Relaxed structures from a DFT study of these cases:
- Cl in place of one Rh atom 1.2 Å below the Rh(110) surface
- Cl in place of one Rh atom 4.0 Å below the Rh(110) surface
- Cl in place of one Rh atom 5.2 Å below the Rh(110) surface

They can include metastable forms, forms that only their symmetry keeps from distorting, and reference structures, such as a clean host or a free molecule. Many lattices were held, and may come from another functional. Learned potentials proposed many of the starting structures, and made any amorphous part.

A slab (1 Cl and 47 Rh atoms), relaxed in rev-vdW-DF2 with the first 12 atoms held:
48
Lattice="8.0755 0 0 -2.6918 7.6136 0 0 0 22.9" pbc="T T F"
Rh 5.832 0.634 5.5
Rh 1.346 1.903 5.5
Rh 4.935 3.172 5.5
Rh 0.449 4.441 5.5
Rh 4.038 5.71 5.5
Rh -0.449 6.979 5.5
Rh 0 0 6.846
Rh 3.589 1.269 6.846
Rh -0.897 2.538 6.846
Rh 2.692 3.807 6.846
Rh -1.794 5.076 6.846
Rh 1.794 6.345 6.846
Rh 5.828 0.634 8.138
Rh 1.347 1.903 8.14
Rh 4.936 3.171 8.143
Rh 0.45 4.44 8.144
Rh 4.038 5.71 8.144
Rh -0.448 6.98 8.148
Rh 3.588 1.268 9.531
Rh 7.174 2.54 9.529
Rh 2.694 3.808 9.53
Rh -1.791 5.077 9.541
Rh 1.792 6.346 9.528
Rh -2.688 7.609 9.529
Rh 5.835 0.635 10.798
Rh 1.341 1.905 10.809
Rh 4.922 3.173 10.821
Rh 0.448 4.442 10.814
Rh 4.041 5.711 10.812
Rh -0.438 6.983 10.835
Rh 3.586 1.269 12.181
Rh -0.895 2.544 12.17
Rh 2.685 3.809 12.166
Rh -1.784 5.079 12.222
Rh 1.788 6.342 12.18
Rh -2.684 7.603 12.183
Rh 5.821 0.647 13.501
Rh 4.951 3.199 13.542
Rh 0.434 4.458 13.546
Rh 4.061 5.684 13.486
Rh 1.343 1.877 13.576
Rh -0.446 6.953 13.573
Rh -0.9 2.545 14.729
Rh 2.692 3.782 14.742
Rh 8.016 0.019 14.794
Rh 3.587 1.28 14.764
Rh 1.84 6.356 14.807
Cl 3.683 6.804 16.334

A slab (1 Cl and 47 Rh atoms), relaxed in rev-vdW-DF2 with the first 12 atoms held:
48
Lattice="8.0755 0 0 -2.6918 7.6136 0 0 0 22.9" pbc="T T F"
Rh 5.832 0.634 5.5
Rh 1.346 1.903 5.5
Rh 4.935 3.172 5.5
Rh 0.449 4.441 5.5
Rh 4.038 5.71 5.5
Rh -0.449 6.979 5.5
Rh 0 0 6.846
Rh 3.589 1.269 6.846
Rh -0.897 2.538 6.846
Rh 2.692 3.807 6.846
Rh -1.794 5.076 6.846
Rh 1.794 6.345 6.846
Rh 5.831 0.635 8.141
Rh 1.345 1.904 8.141
Rh 4.935 3.172 8.131
Rh 0.449 4.441 8.141
Rh 4.039 5.71 8.141
Rh -0.449 6.979 8.142
Rh -0.001 0.001 9.535
Rh 3.578 1.268 9.544
Rh 7.174 2.539 9.531
Rh 2.696 3.806 9.531
Rh -1.783 5.076 9.544
Rh 1.795 6.344 9.535
Rh 5.833 0.638 10.81
Rh 1.341 1.907 10.814
Rh 4.935 3.172 10.835
Rh 0.453 4.438 10.814
Rh 4.037 5.707 10.81
Rh -0.449 6.979 10.831
Rh 0.014 0.001 12.178
Rh 3.608 1.294 12.171
Rh 7.155 2.55 12.172
Rh 2.716 3.795 12.172
Rh 6.262 5.05 12.171
Rh 1.781 6.344 12.178
Rh 5.833 0.634 13.518
Rh 4.037 5.711 13.518
Rh 1.331 1.912 13.569
Rh 0.464 4.433 13.568
Rh -0.448 6.98 13.612
Rh 3.614 1.287 14.725
Rh 7.136 2.533 14.733
Rh 2.734 3.813 14.733
Rh 6.257 5.059 14.725
Rh 1.818 6.354 14.756
Rh 5.361 7.605 14.756
Cl 4.936 3.169 15.784

A slab (1 Cl and 47 Rh atoms), relaxed in rev-vdW-DF2 with the first 12 atoms held:
48
Lattice="8.0755 0 0 -2.6918 7.6136 0 0 0 22.9" pbc="T T F"
Rh 5.832 0.634 5.5
Rh 1.346 1.903 5.5
Rh 4.935 3.172 5.5
Rh 0.449 4.441 5.5
Rh 4.038 5.71 5.5
Rh -0.449 6.979 5.5
Rh 0 0 6.846
Rh 3.589 1.269 6.846
Rh -0.897 2.538 6.846
Rh 2.692 3.807 6.846
Rh -1.794 5.076 6.846
Rh 1.794 6.345 6.846
Rh 1.348 1.905 8.145
Rh 4.937 3.171 8.056
Rh 0.45 4.436 8.146
Rh -0.45 6.977 8.148
Rh 5.838 0.624 8.159
Rh 4.032 5.722 8.153
Rh 0.012 0.006 9.552
Rh 3.578 1.229 9.556
Rh -0.864 2.514 9.562
Rh 2.651 3.824 9.557
Rh -1.772 5.113 9.552
Rh 1.782 6.339 9.553
Cl 4.903 3.233 10.385
Rh -0.448 6.979 10.848
Rh 5.846 0.598 10.85
Rh 1.359 1.903 10.853
Rh 0.436 4.435 10.853
Rh 4.027 5.745 10.852
Rh 0.007 0.003 12.209
Rh 3.578 1.254 12.23
Rh -0.879 2.535 12.235
Rh 2.667 3.801 12.243
Rh -1.775 5.086 12.234
Rh 1.789 6.337 12.208
Rh 5.828 0.644 13.576
Rh 1.354 1.897 13.614
Rh 4.936 3.169 13.637
Rh 0.441 4.44 13.614
Rh 4.045 5.693 13.58
Rh -0.447 6.977 13.609
Rh 3.578 1.257 14.804
Rh 7.178 2.528 14.808
Rh 2.693 3.811 14.812
Rh -1.781 5.082 14.806
Rh 1.81 6.347 14.799
Rh 5.369 7.606 14.8

A slab (1 Cl and 47 Rh atoms), relaxed in rev-vdW-DF2 with the first 12 atoms held:
48
Lattice="8.0755 0 0 -2.6918 7.6136 0 0 0 22.9" pbc="T T F"
Rh 5.832 0.634 5.5
Rh 1.346 1.903 5.5
Rh 4.935 3.172 5.5
Rh 0.449 4.441 5.5
Rh 4.038 5.71 5.5
Rh -0.449 6.979 5.5
Rh 0 0 6.846
Rh 3.589 1.269 6.846
Rh -0.897 2.538 6.846
Rh 2.692 3.807 6.846
Rh -1.794 5.076 6.846
Rh 1.794 6.345 6.846
Rh 5.836 0.638 8.141
Rh 1.338 1.893 8.12
Rh 4.948 3.17 8.115
Rh 0.432 4.442 8.113
Rh 4.049 5.722 8.117
Rh -0.453 6.977 8.141
Rh 0 0.002 9.537
Rh 3.6 1.234 9.532
Rh -0.885 2.541 9.536
Rh 6.268 5.073 9.536
Rh 1.782 6.381 9.533
Cl 2.682 3.849 10.009
Rh 5.842 0.642 10.827
Rh 1.334 1.867 10.828
Rh 4.967 3.15 10.825
Rh 0.411 4.463 10.83
Rh 4.054 5.751 10.832
Rh -0.461 6.976 10.827
Rh 8.074 0 12.202
Rh 3.591 1.264 12.188
Rh -0.896 2.543 12.206
Rh 6.281 5.071 12.206
Rh 1.79 6.354 12.192
Rh 2.691 3.808 12.318
Rh 5.828 0.638 13.581
Rh 1.335 1.897 13.602
Rh 4.944 3.172 13.617
Rh 0.437 4.445 13.621
Rh 4.048 5.721 13.605
Rh -0.447 6.979 13.581
Rh -0.001 0.003 14.798
Rh 3.587 1.268 14.787
Rh 7.175 2.534 14.8
Rh 2.692 3.809 14.842
Rh -1.794 5.084 14.8
Rh 1.794 6.35 14.788
